Relaxed structures from a DFT study of Ru substituting for Sc at the Σ5 (310)[001] symmetric tilt grain boundary in L12 Al3Sc

They can include metastable forms and reference structures, such as a clean host or a free molecule. Learned potentials proposed many of the starting structures, and made any amorphous part.

A bicrystal and its third vector (Al132RuSc43), relaxed in r2SCAN:
176
Lattice="8.1732 0 0 4.0866 12.923 0.0162 0 0.0366 29.1069" pbc="T T T"
Al 3.065 8.678 0.649
Al 7.151 8.679 0.649
Al 3.065 2.183 0.867
Al 7.151 2.183 0.871
Al 1.021 0.268 1.244
Al 5.108 0.268 1.244
Al 5.108 6.671 1.207
Al 9.195 6.671 1.207
Al 3.064 4.721 1.857
Al 7.151 4.721 1.854
Sc 7.151 11.257 1.942
Sc 11.238 11.257 1.946
Al 5.109 9.307 2.432
Al 9.193 9.307 2.432
Al 1.022 2.925 2.497
Al 5.107 2.925 2.497
Al 7.151 0.91 3.249
Sc 3.065 7.359 3.222
Sc 7.151 7.356 3.219
Al 3.065 0.906 3.252
Al 5.109 5.432 3.854
Al 9.193 5.432 3.854
Al 5.111 11.896 3.85
Al 9.192 11.896 3.85
Sc 3.065 3.52 4.52
Sc 7.151 3.515 4.519
Al 7.151 9.94 4.492
Al 11.238 9.944 4.496
Al 1.024 1.56 5.136
Al 5.105 1.56 5.136
Al 5.11 8.013 5.157
Al 9.192 8.013 5.157
Al 3.065 6.079 5.82
Al 7.151 6.08 5.815
Sc 7.151 12.523 5.801
Sc 11.238 12.538 5.771
Al 5.098 10.582 6.446
Al 9.204 10.582 6.446
Al 5.107 4.153 6.457
Al 9.195 4.153 6.457
Al 3.065 2.202 7.083
Al 7.151 2.207 7.077
Sc 3.065 8.646 7.115
Sc 7.151 8.648 7.113
Al 1.019 0.257 7.709
Al 5.11 0.257 7.709
Al 5.103 6.727 7.751
Al 9.199 6.727 7.751
Sc 3.065 4.773 8.415
Sc 7.151 4.793 8.419
Al 7.151 11.222 8.371
Al 11.238 11.206 8.425
Al 1.025 2.839 9.038
Al 5.104 2.839 9.038
Al 5.042 9.294 9.114
Al 9.26 9.294 9.114
Sc 3.065 0.895 9.624
Sc 7.151 0.913 9.592
Al 3.065 7.423 9.821
Al 7.151 7.353 9.758
Al 5.103 11.874 10.242
Al 9.199 11.874 10.242
Al 5.098 5.446 10.356
Al 9.204 5.446 10.356
Sc 7.151 9.942 10.911
Al 3.065 3.407 10.992
Al 7.151 3.404 10.984
Al 1.035 1.471 11.613
Al 5.094 1.471 11.613
Al 5.099 7.999 11.709
Al 9.204 7.999 11.708
Al 11.238 12.54 12
Al 7.151 12.416 12.334
Sc 3.065 5.941 12.393
Sc 7.151 5.926 12.36
Al 5.001 10.587 12.642
Al 9.301 10.587 12.642
Al 5.106 3.973 12.659
Al 9.196 3.972 12.659
Sc 3.065 2.141 13.757
Sc 7.151 2.224 13.806
Al 0.955 0.153 14.048
Al 5.173 0.153 14.049
Sc 7.151 8.878 14.037
Al 5.131 6.766 14.148
Al 9.172 6.766 14.148
Sc 3.065 8.76 14.082
Ru 11.238 11.38 14.108
Al 5.118 4.276 15.183
Al 9.182 4.276 15.183
Al 5.141 10.675 15.357
Al 9.161 10.675 15.357
Al 3.064 6.26 15.742
Al 7.151 6.289 15.763
Al 7.151 12.688 15.769
Al 11.237 12.884 16.006
Al 5.111 8.2 16.374
Al 9.191 8.2 16.374
Sc 1.072 1.777 16.523
Sc 5.057 1.777 16.523
Al 3.064 3.706 17
Al 7.151 3.675 16.991
Al 7.151 10.045 17.006
Al 11.238 10.09 16.953
Sc 5.113 5.622 17.763
Sc 9.189 5.622 17.763
Al 5.118 12.103 17.765
Al 9.184 12.103 17.764
Al 3.064 1.08 18.416
Al 7.151 1.139 18.442
Al 3.064 7.554 18.368
Al 7.151 7.562 18.382
Sc 5.091 9.489 19.021
Sc 9.211 9.489 19.021
Al 1.02 3.055 19.057
Al 5.109 3.055 19.057
Al 3.064 4.997 19.701
Al 7.151 4.984 19.702
Al 7.151 11.427 19.674
Al 11.238 11.45 19.668
Sc 1.026 0.453 20.341
Sc 5.103 0.453 20.341
Al 5.105 6.927 20.345
Al 9.197 6.927 20.345
Al 3.064 2.404 20.993
Al 7.151 2.406 21
Al 3.064 8.852 20.984
Al 7.151 8.851 20.981
Al 5.106 10.789 21.63
Al 9.196 10.789 21.63
Sc 5.106 4.348 21.66
Sc 9.196 4.348 21.66
Al 3.064 6.286 22.279
Al 7.151 6.288 22.276
Al 7.151 12.723 22.272
Al 11.238 12.725 22.269
Al 1.021 1.754 22.918
Al 5.107 1.754 22.918
Sc 5.107 8.217 22.952
Sc 9.195 8.217 22.952
Al 3.064 3.71 23.59
Al 7.151 3.711 23.59
Al 7.151 10.156 23.591
Al 11.238 10.156 23.592
Sc 5.108 12.106 24.208
Sc 9.194 12.106 24.208
Al 5.107 5.647 24.281
Al 9.195 5.647 24.281
Al 3.064 1.103 24.842
Al 7.151 1.103 24.84
Al 3.064 7.539 24.894
Al 7.151 7.54 24.893
Sc 1.02 3.046 25.452
Sc 5.109 3.046 25.452
Al 5.108 9.564 25.544
Al 9.194 9.564 25.544
Al 7.151 11.482 26.184
Al 11.238 11.483 26.183
Al 3.064 4.942 26.299
Al 7.151 4.942 26.299
Al 1.02 0.523 26.858
Al 5.109 0.523 26.858
Sc 5.108 6.982 26.899
Sc 9.194 6.982 26.899
Al 3.064 8.966 27.22
Al 7.151 8.967 27.22
Al 3.064 2.334 27.327
Al 7.151 2.335 27.329
Sc 5.108 10.77 28.328
Sc 9.194 10.77 28.328
Al 7.151 12.813 28.564
Al 11.238 12.811 28.564
Sc 5.108 4.068 28.68
Sc 9.194 4.068 28.68
Al 3.064 6.2 28.723
Al 7.151 6.201 28.723
